Relaxed structures from a DFT study of perovskite SrTiO3 with 1 Ba for Sr in 4 formula units; (111) film at -2% biaxial strain

They can include metastable forms, forms that only their symmetry keeps from distorting, and reference structures, such as a clean host or a free molecule. Many lattices were held, and may come from another functional. Learned potentials proposed many of the starting structures, and made any amorphous part.

A crystal, started in the perovskite structure (BaSr3Ti4O12), relaxed in PBEsol while clamped as a (111) film:
{"group": "Pm", "cell": {"a": 5.552, "b": 5.43, "c": 7.759, "beta": 91.71}, "sites": [["Ba", "1a", 0.9982, 0, 0.4994], ["O", "1a", 0.4861, 0, 0.9976], ["O", "1a", 0.5137, 0, 0.4973], ["O", "1b", 0.0215, 0.5, 0.9976], ["O", "1b", 0.9876, 0.5, 0.4969], ["O", "2c", 0.2565, 0.2529, 0.251], ["O", "2c", 0.2576, 0.2541, 0.7435], ["O", "2c", 0.7533, 0.2502, 0.2343], ["O", "2c", 0.7534, 0.2503, 0.7584], ["Sr", "1a", 0.9964, 0, 0.0012], ["Sr", "1b", 0.4937, 0.5, 0.0005], ["Sr", "1b", 0.4945, 0.5, 0.5024], ["Ti", "1a", 0.4923, 0, 0.2496], ["Ti", "1a", 0.4949, 0, 0.7538], ["Ti", "1b", 0.9917, 0.5, 0.249], ["Ti", "1b", 0.9948, 0.5, 0.7542]]}

A crystal, started in the perovskite structure (BaSr3Ti4O12), relaxed in r2SCAN+rVV10 while clamped as a (111) film:
{"group": "Pm", "cell": {"a": 5.555, "b": 5.439, "c": 7.772, "beta": 91.68}, "sites": [["Ba", "1a", 0.999, 0, 0.4993], ["O", "1a", 0.5007, 0, 0.9979], ["O", "1a", 0.5034, 0, 0.4976], ["O", "1b", 0.0008, 0.5, 0.4975], ["O", "1b", 0.0058, 0.5, 0.9979], ["O", "2c", 0.2548, 0.252, 0.2447], ["O", "2c", 0.255, 0.2527, 0.7512], ["O", "2c", 0.7508, 0.2516, 0.7527], ["O", "2c", 0.751, 0.2518, 0.2415], ["Sr", "1a", 0.9974, 0, 0], ["Sr", "1b", 0.4968, 0.5, 0.5006], ["Sr", "1b", 0.4969, 0.5, 0.9999], ["Ti", "1a", 0.4943, 0, 0.2483], ["Ti", "1a", 0.4976, 0, 0.7531], ["Ti", "1b", 0.9941, 0.5, 0.2482], ["Ti", "1b", 0.9973, 0.5, 0.7532]]}

A crystal, started in the perovskite structure (BaSr3Ti4O12), relaxed in LDA while clamped as a (111) film:
{"group": "Pm", "cell": {"a": 5.505, "b": 5.376, "c": 7.682, "beta": 91.76}, "sites": [["Ba", "1a", 0.9999, 0, 0.4984], ["O", "1a", 0.4747, 0, 0.9984], ["O", "1a", 0.5162, 0, 0.4987], ["O", "1b", 0.0251, 0.5, 0.9986], ["O", "1b", 0.9769, 0.5, 0.4982], ["O", "2c", 0.2549, 0.2534, 0.2555], ["O", "2c", 0.2557, 0.2545, 0.7418], ["O", "2c", 0.7513, 0.2499, 0.2322], ["O", "2c", 0.7514, 0.2502, 0.7633], ["Sr", "1a", 0.0002, 0, 0], ["Sr", "1b", 0.4967, 0.5, 0.9986], ["Sr", "1b", 0.4984, 0.5, 0.5006], ["Ti", "1a", 0.4967, 0, 0.2469], ["Ti", "1a", 0.4996, 0, 0.7515], ["Ti", "1b", 0.9966, 0.5, 0.2467], ["Ti", "1b", 0.9997, 0.5, 0.7517]]}
